Relaxed point defects in NbS3ClSe2W2 (Pm)

Each is one defect in a periodic cell, named by the atoms that it adds and removes. Nearby atoms may have rearranged, and its site needn't be the most stable one. Unless it was free, the lattice is the bulk crystal's, which may come from another functional.

One interstitial Cl atom (Cl13Nb12S36Se24W24, charge -2, atomic moments summing to 2.5 μB), loosely relaxed in r2SCAN+rVV10:
109
Lattice="-11.233 0 0.0034 -5.6165 9.7358 0.0017 1.8777 0 -19.2079" pbc="T T T"
Nb -0.949 1.587 -19.166
Nb -12.189 8.082 -19.159
Nb -6.569 4.837 -19.132
Nb -12.18 4.879 -19.052
Nb -9.343 9.73 -19.052
Nb -6.572 1.561 -19.032
Nb -9.403 3.195 -19.031
Nb -3.794 3.249 -19.05
Nb -9.33 6.45 -19.045
Nb -3.786 6.491 -18.934
Nb -6.534 8.075 -18.926
Nb -14.98 9.727 -18.827
S -2.802 1.618 -17.507
S -11.281 3.21 -17.501
S -5.646 3.232 -17.484
S -8.419 4.834 -17.483
S -11.238 6.491 -17.502
S -11.238 9.677 -17.499
S -0.077 0.035 -17.431
S -8.389 1.68 -17.374
S -2.794 4.804 -17.441
S -5.659 6.41 -17.431
S -13.972 8.061 -17.427
S -8.488 8.093 -17.433
Se -9.349 0.001 -14.454
Se -3.733 0.003 -14.458
Se -6.539 1.623 -14.457
Se -0.926 1.624 -14.457
Se -9.351 3.249 -14.455
Se -3.733 3.244 -14.457
Se -12.157 4.869 -14.457
Se -6.543 4.868 -14.454
Se -9.35 6.49 -14.456
Se -3.733 6.492 -14.456
Se -12.158 8.114 -14.453
Se -6.542 8.114 -14.457
W -5.605 0.003 -12.761
W 0.01 0.003 -12.763
W -8.411 1.627 -12.762
W -2.795 1.626 -12.76
W -11.222 3.249 -12.759
W -5.605 3.248 -12.761
W -8.412 4.872 -12.758
W -2.795 4.87 -12.763
W -11.222 6.494 -12.76
W -5.606 6.493 -12.762
W -14.027 8.116 -12.757
W -8.413 8.116 -12.762
S -9.35 0.006 -11.241
S -3.734 0.003 -11.242
S -6.537 1.626 -11.238
S -0.92 1.626 -11.238
S -9.351 3.249 -11.24
S -3.734 3.25 -11.242
S -12.153 4.872 -11.236
S -6.536 4.871 -11.237
S -9.351 6.496 -11.24
S -3.734 6.493 -11.242
S -12.152 8.116 -11.235
S -6.538 8.116 -11.238
Se -8.413 1.638 -8.272
Se -2.801 1.644 -8.286
Se -8.418 4.883 -8.277
Se -2.795 4.894 -8.277
Se -14.027 8.131 -8.281
Se -8.411 8.13 -8.268
S -5.598 0.026 -8.084
S 0.012 0.014 -8.082
S -11.224 3.264 -8.079
S -5.613 3.266 -8.084
S -11.214 6.502 -8.081
S -5.606 6.513 -8.079
W -9.348 0.014 -6.572
W -3.729 0.022 -6.572
W -6.54 1.641 -6.562
W -0.928 1.64 -6.574
W -9.354 3.255 -6.573
W -3.74 3.274 -6.586
W -12.157 4.886 -6.56
W -6.546 4.888 -6.569
W -9.346 6.504 -6.567
W -3.732 6.514 -6.572
W -12.144 8.131 -6.579
W -6.54 8.132 -6.558
S -8.413 1.636 -5.052
S -2.805 1.666 -5.094
S -8.418 4.871 -5.074
S -2.799 4.89 -5.056
S -14.002 8.134 -5.087
S -8.413 8.132 -5.053
Se -5.598 0.018 -4.856
Se 0.014 0.024 -4.859
Se -11.226 3.257 -4.853
Se -5.607 3.271 -4.857
Se -11.217 6.511 -4.853
Se -5.605 6.506 -4.858
Cl -2.287 0.553 -2.33
Cl -15.235 8.034 -2.309
Cl -7.813 5.948 -2.168
Cl -1.912 3.327 -1.552
Cl -7.407 0.012 -1.548
Cl -10.381 1.484 -1.478
Cl -4.799 1.689 -1.545
Cl -7.555 3.11 -1.546
Cl -10.388 4.748 -1.539
Cl -4.75 4.935 -1.515
Cl -12.993 6.424 -1.544
Cl -10.206 8.089 -1.511
Cl -6.514 8.201 -1.291

Nb in place of one Se atom (Cl12Nb13S36Se23W24, charge -1), loosely relaxed in r2SCAN+rVV10:
108
Lattice="-11.233 0 0.0034 -5.6165 9.7358 0.0017 1.8777 0 -19.2079" pbc="T T T"
Nb -6.524 1.621 -19.174
Nb -3.749 0.009 -19.127
Nb -0.912 1.616 -19.121
Nb -9.327 3.23 -19.111
Nb -3.77 3.244 -19.126
Nb -6.533 4.838 -19.128
Nb -12.158 4.866 -19.12
Nb -9.342 6.481 -19.12
Nb -3.736 6.488 -19.139
Nb -12.166 8.127 -19.13
Nb -6.534 8.119 -19.133
Nb -14.954 9.73 -19.122
S -2.795 1.629 -17.553
S -2.8 4.863 -17.554
S -5.609 6.488 -17.558
S -8.413 8.119 -17.556
S -5.622 0.019 -17.538
S 0.019 -0.001 -17.543
S -8.346 1.614 -17.514
S -11.212 3.248 -17.543
S -5.64 3.216 -17.523
S -8.403 4.866 -17.54
S -11.218 6.498 -17.549
S -14.033 8.1 -17.543
Nb -7.068 1.554 -14.937
Se -3.788 0.05 -14.515
Se -0.908 1.636 -14.531
Se -3.806 3.212 -14.52
Se -9.23 3.253 -14.522
Se -6.548 4.842 -14.524
Se -12.154 4.864 -14.511
Se -9.348 6.519 -14.517
Se -3.736 6.486 -14.509
Se -6.535 8.141 -14.504
Se -12.187 8.199 -14.535
Se -14.868 9.734 -14.523
W 0.029 0.044 -12.814
W -5.69 0.09 -12.832
W -2.793 1.638 -12.835
W -11.195 3.232 -12.821
W -5.707 3.176 -12.839
W -8.391 4.914 -12.803
W -2.817 4.864 -12.831
W -11.218 6.519 -12.83
W -5.602 6.502 -12.815
W -14.012 8.096 -12.791
W -8.432 8.143 -12.826
W -8.4 1.632 -12.701
S -3.761 0.04 -11.323
S -0.921 1.644 -11.296
S -3.778 3.237 -11.331
S -9.362 3.32 -11.253
S -12.153 4.87 -11.32
S -6.533 4.872 -11.3
S -9.365 6.534 -11.295
S -3.74 6.471 -11.291
S -12.144 8.133 -11.298
S -6.547 8.144 -11.306
S -6.556 1.633 -11.21
S -14.981 9.691 -11.246
Se -8.423 1.616 -8.214
Se -2.804 1.616 -8.22
Se -8.421 4.862 -8.215
Se -2.804 4.86 -8.22
Se -14.036 8.106 -8.214
Se -8.421 8.107 -8.218
S -11.225 3.238 -8.018
S -5.611 3.238 -8.019
S -11.226 6.484 -8.019
S -5.61 6.483 -8.021
S -11.226 9.729 -8.017
S -5.609 9.728 -8.021
W -6.549 1.615 -6.503
W -0.931 1.614 -6.506
W -9.354 3.238 -6.504
W -3.738 3.237 -6.509
W -12.164 4.86 -6.503
W -6.548 4.86 -6.503
W -9.354 6.484 -6.506
W -3.738 6.482 -6.508
W -12.164 8.105 -6.502
W -6.548 8.105 -6.505
W -14.971 9.728 -6.503
W -9.353 9.729 -6.507
S -8.417 1.616 -4.991
S -2.8 1.616 -4.994
S -8.417 4.862 -4.991
S -2.8 4.86 -4.995
S -14.033 8.105 -4.99
S -8.416 8.107 -4.992
Se -11.229 3.238 -4.797
Se -5.611 3.238 -4.799
Se -11.228 6.482 -4.797
Se -5.611 6.483 -4.8
Se -11.227 9.729 -4.797
Se -5.612 9.728 -4.799
Cl -10.291 1.613 -1.659
Cl -7.495 3.239 -1.704
Cl -7.493 6.486 -1.66
Cl -4.68 8.113 -1.658
Cl -13.103 9.724 -1.679
Cl -7.481 9.735 -1.657
Cl -4.684 1.625 -1.641
Cl -1.865 3.24 -1.636
Cl -10.284 4.845 -1.641
Cl -4.681 4.858 -1.645
Cl -13.105 6.486 -1.636
Cl -10.294 8.109 -1.636

Nb in place of one S atom (Cl12Nb13S35Se24W24, charge -1), loosely relaxed in r2SCAN+rVV10:
108
Lattice="-11.233 0 0.0034 -5.6165 9.7358 0.0017 1.8777 0 -19.2079" pbc="T T T"
Nb -3.736 0 -19.193
Nb 1.875 0.002 -19.192
Nb -6.548 1.623 -19.191
Nb -0.931 1.62 -19.193
Nb -9.354 3.241 -19.191
Nb -3.739 3.24 -19.187
Nb -12.162 4.867 -19.186
Nb -6.55 4.868 -19.189
Nb -9.354 6.492 -19.187
Nb -3.742 6.492 -19.19
Nb -12.162 8.113 -19.187
Nb -6.548 8.112 -19.191
S -5.609 0.001 -17.607
S 0.005 -0.001 -17.608
S -8.417 1.622 -17.604
S -2.801 1.62 -17.604
S -11.225 3.245 -17.606
S -5.611 3.245 -17.604
S -8.421 4.866 -17.604
S -2.803 4.868 -17.605
S -11.227 6.492 -17.602
S -5.611 6.489 -17.605
S -14.035 8.115 -17.604
S -8.418 8.115 -17.603
Se -9.328 0.007 -14.425
Se -3.713 0.008 -14.371
Se -0.916 1.684 -14.445
Se -9.315 3.245 -14.383
Se -3.71 3.236 -14.36
Se -6.522 4.843 -14.392
Se -12.139 4.905 -14.386
Se -9.326 6.518 -14.362
Se -3.694 6.506 -14.382
Se -6.534 8.066 -14.441
Se -6.546 1.609 -14.35
Se -12.158 8.14 -14.347
W 0.039 0.01 -12.81
W -5.582 0.009 -12.659
W -8.466 1.579 -12.66
W -2.741 1.603 -12.685
W -5.597 3.238 -12.679
W -11.175 3.283 -12.71
W -8.384 4.875 -12.69
W -2.765 4.881 -12.685
W -11.209 6.513 -12.675
W -5.561 6.469 -12.718
W -14.077 8.176 -12.656
W -8.358 8.153 -12.682
S -3.689 0.01 -11.151
S -6.571 1.603 -11.156
S -0.757 1.619 -11.169
S -9.338 3.233 -11.164
S -3.701 3.236 -11.174
S -12.126 4.883 -11.164
S -6.512 4.87 -11.173
S -9.312 6.517 -11.174
S -3.727 6.528 -11.167
S -12.179 8.144 -11.152
S -6.364 8.132 -11.163
Nb -15.617 9.733 -10.484
Se -8.484 1.595 -8.296
Se -2.82 1.62 -8.255
Se -8.44 4.867 -8.253
Se -2.821 4.86 -8.255
Se -14.096 8.124 -8.287
Se -8.437 8.106 -8.256
S -11.24 3.239 -8.066
S -5.631 3.226 -8.054
S -5.629 6.477 -8.059
S -11.234 9.732 -8.083
S -5.591 9.732 -8.066
S -11.249 6.496 -8.05
W -9.376 3.239 -6.552
W -3.758 6.484 -6.551
W -6.567 1.585 -6.549
W -0.944 1.626 -6.549
W -3.755 3.237 -6.546
W -12.181 4.854 -6.546
W -6.569 4.855 -6.545
W -9.37 6.486 -6.543
W -12.183 8.143 -6.549
W -6.567 8.101 -6.549
W -14.973 9.73 -6.518
W -9.369 9.727 -6.549
S -8.43 1.625 -5.029
S -2.817 1.617 -5.035
S -8.435 4.861 -5.035
S -2.815 4.861 -5.037
S -14.044 8.099 -5.027
S -8.434 8.106 -5.031
Se -11.241 3.242 -4.836
Se -5.634 3.225 -4.846
Se -11.251 6.494 -4.846
Se -5.629 6.48 -4.843
Se -11.235 9.73 -4.831
Se -5.629 9.73 -4.845
Cl -10.296 1.619 -1.706
Cl -4.68 1.619 -1.706
Cl -7.495 3.244 -1.705
Cl -1.877 3.243 -1.709
Cl -10.299 4.865 -1.703
Cl -4.682 4.865 -1.698
Cl -13.11 6.487 -1.702
Cl -7.495 6.487 -1.708
Cl -10.296 8.111 -1.705
Cl -4.681 8.112 -1.703
Cl -13.111 9.733 -1.707
Cl -7.497 9.733 -1.711

Nb in place of one Cl atom (Cl11Nb13S36Se24W24, charge -1, atomic moments summing to 0.8 μB), relaxed in r2SCAN+rVV10:
108
Lattice="-11.233 0 0.0034 -5.6165 9.7358 0.0017 1.8777 0 -19.2079" pbc="T T T"
Nb -0.976 1.614 -19.186
Nb -6.569 4.874 -19.18
Nb -9.391 3.254 -19.051
S -2.845 4.882 -17.651
S -14.068 8.128 -17.65
S -0.043 0.006 -17.633
S -2.877 1.625 -17.642
S -11.347 3.235 -17.563
S -5.635 3.268 -17.627
S -8.401 4.937 -17.561
S -11.265 6.497 -17.633
S -5.623 6.524 -17.64
S -8.463 8.126 -17.645
S -11.268 9.731 -17.642
S -8.448 1.624 -17.525
Se -9.358 0.004 -14.461
Se -3.741 0.006 -14.465
Se -6.549 1.629 -14.465
Se -0.935 1.627 -14.465
Se -9.358 3.252 -14.463
Se -3.74 3.251 -14.465
Se -12.167 4.875 -14.463
Se -6.549 4.874 -14.465
Se -9.358 6.497 -14.463
Se -3.74 6.497 -14.465
Se -12.167 8.119 -14.464
Se -6.55 8.119 -14.465
W -5.613 0.007 -12.767
W 0.003 0.007 -12.767
W -8.419 1.63 -12.764
W -2.804 1.63 -12.764
W -11.23 3.253 -12.765
W -5.612 3.253 -12.766
W -8.419 4.876 -12.764
W -2.803 4.876 -12.765
W -11.23 6.499 -12.764
W -5.612 6.498 -12.766
W -14.036 8.12 -12.761
W -8.42 8.121 -12.763
S -9.357 0.008 -11.24
S -3.742 0.007 -11.242
S -6.544 1.63 -11.24
S -0.928 1.63 -11.241
S -9.358 3.253 -11.241
S -3.741 3.253 -11.241
S -12.161 4.876 -11.238
S -6.544 4.876 -11.24
S -9.358 6.498 -11.24
S -3.741 6.498 -11.242
S -12.161 8.121 -11.237
S -6.545 8.12 -11.239
Se -8.375 1.594 -8.166
Se -2.769 1.597 -8.166
Se -8.377 4.848 -8.166
Se -2.756 4.844 -8.151
Se -13.994 8.084 -8.156
Se -8.379 8.087 -8.157
S -11.187 3.222 -7.956
S -5.566 3.22 -7.965
S -11.189 6.456 -7.954
S -5.566 6.468 -7.961
S -11.186 9.707 -7.961
S -5.568 9.704 -7.968
W -0.894 1.587 -6.461
W -9.302 3.218 -6.464
W -6.505 4.842 -6.45
W -14.929 9.711 -6.453
W -6.505 1.596 -6.449
W -3.695 3.218 -6.45
W -12.121 4.838 -6.43
W -9.315 6.462 -6.448
W -3.697 6.465 -6.445
W -12.122 8.085 -6.443
W -6.505 8.087 -6.444
W -9.313 9.709 -6.45
S -8.382 1.599 -4.94
S -2.757 1.595 -4.942
S -8.374 4.84 -4.943
S -2.763 4.84 -4.931
S -13.994 8.093 -4.935
S -8.378 8.089 -4.937
Se -11.162 3.18 -4.738
Se -5.572 3.221 -4.746
Se -11.184 6.466 -4.736
Se -5.573 6.466 -4.743
Se -11.187 9.711 -4.744
Se -5.564 9.729 -4.737
Nb -10.474 2.029 -2.102
Cl -7.58 3.237 -1.756
Cl -7.585 0.038 -1.743
Cl -1.888 0.029 -1.737
Cl -4.712 1.622 -1.732
Cl -1.828 3.185 -1.731
Cl -10.319 4.753 -1.735
Cl -4.695 4.869 -1.74
Cl -13.139 6.483 -1.727
Cl -7.532 6.491 -1.735
Cl -10.338 8.099 -1.735
Cl -4.718 8.185 -1.738
Nb -5.672 0.002 -0.025
Nb -11.24 0.105 -0.015
Nb -8.544 1.651 0
Nb -5.663 3.257 -0.023
Nb -2.836 4.859 -0.002
Nb -11.264 6.48 0.001
Nb -5.643 6.511 -0.03
Nb -14.083 8.128 -0.002
Nb -8.464 8.127 -0.015

W in place of one Se atom (Cl12Nb12S36Se23W25, charge -2), loosely relaxed in r2SCAN+rVV10:
108
Lattice="-11.233 0 0.0034 -5.6165 9.7358 0.0017 1.8777 0 -19.2079" pbc="T T T"
S -8.413 1.607 -17.636
S -2.808 1.595 -17.605
S -11.228 3.22 -17.636
S -5.602 3.23 -17.637
S -8.422 4.86 -17.629
S -2.812 4.85 -17.635
S -11.228 6.476 -17.63
S -5.614 6.483 -17.636
S -14.027 8.101 -17.628
S -8.424 8.108 -17.64
S -11.216 9.719 -17.64
S -5.616 9.73 -17.639
Se -9.354 0.002 -14.488
Se -3.739 0.002 -14.484
Se -6.547 1.624 -14.486
Se -0.933 1.626 -14.491
Se -9.356 3.247 -14.486
Se -3.738 3.247 -14.486
Se -12.165 4.869 -14.487
Se -6.546 4.87 -14.488
Se -9.355 6.494 -14.488
Se -3.738 6.492 -14.487
Se -12.163 8.118 -14.486
Se -6.548 8.115 -14.489
W -5.611 0.004 -12.785
W 0.006 0.005 -12.796
W -8.418 1.626 -12.787
W -2.801 1.627 -12.788
W -11.229 3.25 -12.788
W -5.611 3.249 -12.789
W -8.418 4.873 -12.792
W -2.801 4.872 -12.789
W -11.228 6.496 -12.791
W -5.61 6.495 -12.79
W -14.033 8.116 -12.788
W -8.417 8.116 -12.787
S -9.357 0.001 -11.268
S -3.737 0.004 -11.261
S -6.545 1.628 -11.259
S -0.926 1.627 -11.263
S -9.356 3.253 -11.268
S -3.74 3.25 -11.264
S -12.16 4.874 -11.26
S -6.544 4.873 -11.263
S -9.359 6.492 -11.268
S -3.738 6.495 -11.264
S -12.16 8.117 -11.258
S -6.539 8.119 -11.266
Se -8.611 1.615 -8.266
Se -8.344 7.951 -8.284
Se -2.816 1.658 -8.133
Se -8.435 4.83 -8.145
Se -2.816 4.866 -8.088
Se -14.016 8.126 -8.103
S -5.584 0.071 -7.915
S -11.306 3.257 -7.919
S -5.594 3.27 -7.938
S -5.582 6.434 -7.933
S -11.249 6.537 -7.897
S -5.648 9.727 -7.946
W -6.792 1.722 -6.526
W -9.324 6.472 -6.45
W -6.538 8.05 -6.452
W -9.159 9.558 -6.543
W -9.399 0.021 -6.44
W -0.975 1.6 -6.413
W -9.43 3.233 -6.44
W -3.75 3.263 -6.356
W -6.574 4.832 -6.421
W -12.184 4.895 -6.386
W -3.729 6.491 -6.397
W -12.127 8.222 -6.38
W -5.266 0.598 -5.062
S -8.52 1.631 -4.906
S -2.862 1.551 -4.875
S -8.459 4.842 -4.925
S -2.798 4.898 -4.857
S -8.369 8.027 -4.912
S -14.005 8.185 -4.9
Se -11.275 3.246 -4.705
Se -5.614 6.462 -4.717
Se -11.192 6.595 -4.71
Se -5.636 9.697 -4.736
Se -5.66 3.206 -4.642
Cl -4.704 1.558 -1.837
Cl -10.299 8.114 -1.755
Cl -13.094 9.723 -1.765
Cl -10.295 1.601 -1.713
Cl -7.484 3.222 -1.72
Cl -1.886 3.227 -1.729
Cl -4.675 4.845 -1.718
Cl -10.297 4.855 -1.726
Cl -13.112 6.469 -1.733
Cl -7.498 6.471 -1.72
Cl -4.675 8.096 -1.731
Cl -7.505 9.724 -1.728
Nb -5.604 0.008 -0.032
Nb -8.414 1.599 -0.009
Nb -2.857 1.61 -0.009
Nb -11.229 3.233 -0.009
Nb -5.589 3.191 -0.002
Nb -8.429 4.856 0
Nb -2.81 4.852 -0.006
Nb -11.238 6.484 -0.013
Nb -5.617 6.484 -0.011
Nb -14.031 8.098 -0.014
Nb -8.436 8.106 -0.012
Nb -5.615 9.716 -0.004

W in place of one Se atom (Cl12Nb12S36Se23W25, charge +1, atomic moments summing to 0.9 μB), relaxed in r2SCAN+rVV10:
108
Lattice="-11.233 0 0.0034 -5.6165 9.7358 0.0017 1.8777 0 -19.2079" pbc="T T T"
Nb -6.553 1.624 -19.161
Nb -9.36 0.002 -19.137
Nb -3.749 0.004 -19.137
Nb -0.938 1.626 -19.144
Nb -9.359 3.245 -19.138
Nb -3.748 3.246 -19.138
Nb -6.552 4.866 -19.136
Nb -0.936 4.869 -19.145
Nb -9.36 6.491 -19.141
Nb -3.746 6.492 -19.144
Nb -12.169 8.118 -19.132
Nb -6.554 8.114 -19.143
S -0.002 0.002 -17.562
S -2.807 1.625 -17.559
S -11.233 3.248 -17.559
S -8.425 4.87 -17.556
S -2.807 4.871 -17.561
S -11.232 6.49 -17.557
S -5.616 6.495 -17.56
S -14.044 8.113 -17.555
S -8.424 8.115 -17.558
S -5.629 0.023 -17.543
S -8.403 1.625 -17.548
S -5.629 3.224 -17.545
W -6.546 1.618 -14.649
Se -9.29 0.003 -14.52
Se -3.761 0.061 -14.524
Se -0.895 1.628 -14.532
Se -9.289 3.243 -14.527
Se -3.76 3.197 -14.517
Se -6.56 4.828 -14.515
Se -12.155 4.864 -14.523
Se -9.355 6.515 -14.527
Se -3.745 6.469 -14.525
Se -6.54 8.119 -14.525
Se -12.184 8.154 -14.513
W 0.035 0.012 -12.834
W -5.641 0.081 -12.801
W -8.338 1.632 -12.789
W -2.755 1.628 -12.818
W -11.193 3.244 -12.83
W -5.646 3.171 -12.796
W -8.421 4.897 -12.818
W -2.804 4.854 -12.83
W -11.224 6.507 -12.833
W -5.612 6.484 -12.828
W -14.04 8.087 -12.811
W -8.423 8.138 -12.832
S -3.716 0.023 -11.3
S -0.878 1.627 -11.298
S -3.714 3.232 -11.3
S -9.337 3.278 -11.291
S -12.147 4.868 -11.318
S -6.559 4.885 -11.3
S -9.366 6.526 -11.307
S -3.749 6.464 -11.306
S -12.174 8.109 -11.3
S -6.541 8.125 -11.319
S -14.952 9.715 -11.293
S -6.532 1.628 -11.18
Se -8.428 1.618 -8.208
Se -2.807 1.618 -8.214
Se -8.425 4.865 -8.211
Se -2.808 4.863 -8.214
Se -14.042 8.108 -8.21
Se -8.425 8.109 -8.213
S -11.229 3.241 -8.016
S -5.613 3.242 -8.017
S -11.23 6.486 -8.017
S -5.613 6.486 -8.019
S -11.23 9.731 -8.015
S -5.613 9.731 -8.018
W -6.552 1.618 -6.503
W -0.934 1.617 -6.505
W -9.359 3.241 -6.502
W -3.742 3.24 -6.506
W -12.168 4.863 -6.502
W -6.552 4.863 -6.503
W -9.359 6.486 -6.504
W -3.742 6.485 -6.506
W -12.168 8.108 -6.501
W -6.551 8.108 -6.504
W -14.976 9.73 -6.5
W -9.358 9.731 -6.504
S -8.421 1.618 -4.99
S -2.804 1.618 -4.993
S -8.421 4.865 -4.991
S -2.804 4.863 -4.993
S -14.037 8.108 -4.989
S -8.421 8.109 -4.992
Se -11.233 3.241 -4.798
Se -5.616 3.241 -4.8
Se -11.233 6.486 -4.798
Se -5.616 6.486 -4.8
Se -11.232 9.732 -4.798
Se -5.617 9.731 -4.8
Cl -7.497 3.25 -1.652
Cl -1.881 3.245 -1.651
Cl -1.882 0 -1.65
Cl -10.309 1.622 -1.648
Cl -4.69 1.623 -1.644
Cl -10.3 4.865 -1.642
Cl -4.687 4.866 -1.645
Cl -13.116 6.492 -1.645
Cl -7.5 6.488 -1.648
Cl -10.304 8.115 -1.642
Cl -4.684 8.115 -1.643
Cl -13.113 9.73 -1.65

W in place of one Se atom (Cl12Nb12S36Se23W25, charge -1, atomic moments summing to 0.8 μB), loosely relaxed in r2SCAN+rVV10:
108
Lattice="-11.233 0 0.0034 -5.6165 9.7358 0.0017 1.8777 0 -19.2079" pbc="T T T"
S -8.42 1.608 -17.638
S -2.805 1.607 -17.634
S -11.228 3.23 -17.635
S -5.613 3.229 -17.638
S -8.423 4.856 -17.638
S -2.806 4.854 -17.637
S -11.227 6.479 -17.638
S -5.613 6.477 -17.638
S -14.034 8.099 -17.637
S -8.422 8.1 -17.64
S -11.228 9.721 -17.64
S -5.612 9.721 -17.638
Se -9.354 0.001 -14.48
Se -3.74 0.001 -14.476
Se -6.548 1.623 -14.477
Se -0.933 1.625 -14.481
Se -9.356 3.246 -14.478
Se -3.739 3.246 -14.477
Se -12.166 4.869 -14.478
Se -6.547 4.869 -14.48
Se -9.356 6.493 -14.479
Se -3.738 6.491 -14.479
Se -12.163 8.117 -14.477
Se -6.549 8.114 -14.48
W -5.611 0.003 -12.779
W 0.006 0.004 -12.789
W -8.419 1.625 -12.78
W -2.802 1.626 -12.78
W -11.229 3.249 -12.782
W -5.612 3.248 -12.782
W -8.418 4.872 -12.785
W -2.802 4.871 -12.782
W -11.229 6.494 -12.784
W -5.61 6.493 -12.784
W -14.034 8.116 -12.781
W -8.418 8.115 -12.78
S -9.358 0 -11.262
S -3.738 0.003 -11.255
S -6.546 1.627 -11.252
S -0.926 1.625 -11.257
S -3.741 3.25 -11.257
S -9.358 3.252 -11.262
S -12.161 4.873 -11.253
S -6.545 4.872 -11.257
S -9.36 6.491 -11.262
S -3.739 6.495 -11.257
S -12.161 8.116 -11.252
S -6.54 8.118 -11.26
Se -8.611 1.616 -8.271
Se -8.338 7.945 -8.294
Se -2.813 1.663 -8.142
Se -8.431 4.828 -8.148
Se -2.813 4.869 -8.094
Se -14.015 8.127 -8.109
S -5.646 9.726 -7.951
S -5.585 0.071 -7.92
S -11.304 3.257 -7.925
S -5.592 3.274 -7.947
S -5.58 6.434 -7.936
S -11.245 6.536 -7.904
W -9.152 9.555 -6.561
W -6.793 1.727 -6.538
W -9.321 6.472 -6.456
W -6.537 8.051 -6.456
W -9.397 0.022 -6.446
W -0.973 1.6 -6.418
W -9.429 3.232 -6.444
W -3.749 3.262 -6.368
W -6.571 4.831 -6.42
W -12.18 4.895 -6.393
W -3.728 6.493 -6.402
W -12.127 8.218 -6.388
W -5.263 0.581 -5.073
S -2.869 1.548 -4.889
S -8.518 1.63 -4.913
S -8.459 4.842 -4.929
S -2.797 4.896 -4.868
S -8.369 8.03 -4.922
S -14.003 8.185 -4.905
Se -11.275 3.246 -4.71
Se -5.659 3.197 -4.663
Se -5.611 6.464 -4.721
Se -11.191 6.594 -4.716
Se -5.635 9.699 -4.742
Cl -10.298 1.605 -1.722
Cl -4.685 1.597 -1.742
Cl -7.496 3.23 -1.726
Cl -1.881 3.228 -1.729
Cl -10.297 4.853 -1.724
Cl -4.68 4.85 -1.721
Cl -13.111 6.473 -1.729
Cl -7.497 6.473 -1.727
Cl -10.298 8.108 -1.736
Cl -4.68 8.097 -1.726
Cl -13.102 9.723 -1.746
Cl -7.495 9.72 -1.728
Nb -8.425 1.606 -0.016
Nb -2.815 1.608 -0.012
Nb -11.234 3.231 -0.015
Nb -5.616 3.227 -0.011
Nb -8.428 4.854 -0.011
Nb -2.81 4.854 -0.013
Nb -11.235 6.479 -0.018
Nb -5.62 6.477 -0.016
Nb -14.04 8.1 -0.017
Nb -8.428 8.1 -0.015
Nb -11.233 9.725 -0.016
Nb -5.618 9.72 -0.015

W in place of one S atom (Cl12Nb12S35Se24W25, charge +2), relaxed in r2SCAN+rVV10:
108
Lattice="-11.233 0 0.0034 -5.6165 9.7358 0.0017 1.8777 0 -19.2079" pbc="T T T"
Nb -6.549 1.618 -19.138
Nb -0.934 1.621 -19.14
Nb -9.361 3.242 -19.138
Nb -3.743 3.241 -19.138
Nb -6.551 4.863 -19.137
Nb -0.935 4.866 -19.138
Nb -9.36 6.488 -19.137
Nb -3.744 6.488 -19.141
Nb -12.166 8.11 -19.137
Nb -6.55 8.109 -19.139
Nb -9.358 9.731 -19.137
Nb -3.743 9.733 -19.142
S -8.422 1.62 -17.557
S -2.804 1.62 -17.555
S -11.231 3.244 -17.552
S -5.615 3.24 -17.554
S -8.424 4.863 -17.553
S -2.809 4.867 -17.555
S -11.231 6.49 -17.551
S -5.614 6.487 -17.555
S -14.039 8.111 -17.555
S -8.42 8.109 -17.553
S -11.228 9.732 -17.552
S -5.613 9.734 -17.558
Se -9.341 0.005 -14.465
Se -6.554 4.836 -14.453
Se -3.687 0.002 -14.446
Se -6.52 1.602 -14.438
Se -0.903 1.646 -14.436
Se -9.369 3.25 -14.437
Se -3.721 3.245 -14.442
Se -12.169 4.902 -14.446
Se -9.346 6.497 -14.44
Se -3.75 6.495 -14.435
Se -12.14 8.139 -14.433
Se -6.52 8.094 -14.435
W -5.623 6.451 -12.752
W -5.556 0.006 -12.749
W 0.061 0.005 -12.705
W -8.422 1.597 -12.706
W -2.776 1.629 -12.741
W -5.598 3.241 -12.746
W -11.233 3.284 -12.747
W -8.412 4.869 -12.744
W -2.794 4.878 -12.744
W -11.218 6.506 -12.742
W -8.395 8.116 -12.739
W -14.041 8.155 -12.697
S -3.702 0.006 -11.219
S -6.511 1.607 -11.211
S -0.897 1.654 -11.207
S -3.726 3.249 -11.226
S -9.368 3.259 -11.215
S -6.546 4.846 -11.217
S -12.158 4.893 -11.215
S -9.344 6.496 -11.224
S -3.761 6.487 -11.222
S -12.127 8.143 -11.209
S -6.513 8.085 -11.213
W -9.34 0.005 -10.997
Se -8.447 1.61 -8.263
Se -14.064 8.126 -8.262
Se -2.818 1.625 -8.241
Se -8.437 4.872 -8.241
Se -2.82 4.864 -8.243
Se -8.435 8.112 -8.239
S -5.612 0.001 -8.056
S -0.001 0.001 -8.062
S -11.248 3.252 -8.051
S -5.633 6.482 -8.052
S -5.62 3.245 -8.05
S -11.236 6.491 -8.048
W -3.75 0 -6.538
W -6.56 1.615 -6.547
W -0.942 1.626 -6.541
W -9.377 3.244 -6.546
W -3.753 3.244 -6.536
W -12.18 4.872 -6.535
W -6.565 4.861 -6.535
W -9.369 6.49 -6.534
W -3.762 6.489 -6.549
W -12.176 8.119 -6.546
W -6.559 8.109 -6.54
W -14.989 9.735 -6.531
S -8.431 1.624 -5.035
S -2.811 1.624 -5.024
S -8.436 4.862 -5.025
S -2.819 4.874 -5.028
S -14.048 8.111 -5.035
S -8.427 8.113 -5.023
Se -5.628 0 -4.836
Se -0.009 0 -4.836
Se -11.242 3.249 -4.831
Se -5.63 3.237 -4.833
Se -11.246 6.499 -4.832
Se -5.626 6.487 -4.832
Cl -10.3 1.618 -1.645
Cl -4.685 1.617 -1.645
Cl -7.496 3.24 -1.646
Cl -1.881 3.243 -1.649
Cl -10.302 4.863 -1.643
Cl -4.685 4.862 -1.645
Cl -13.113 6.485 -1.645
Cl -7.497 6.485 -1.648
Cl -10.301 8.109 -1.644
Cl -4.684 8.109 -1.647
Cl -13.111 9.73 -1.646
Cl -7.497 9.732 -1.648
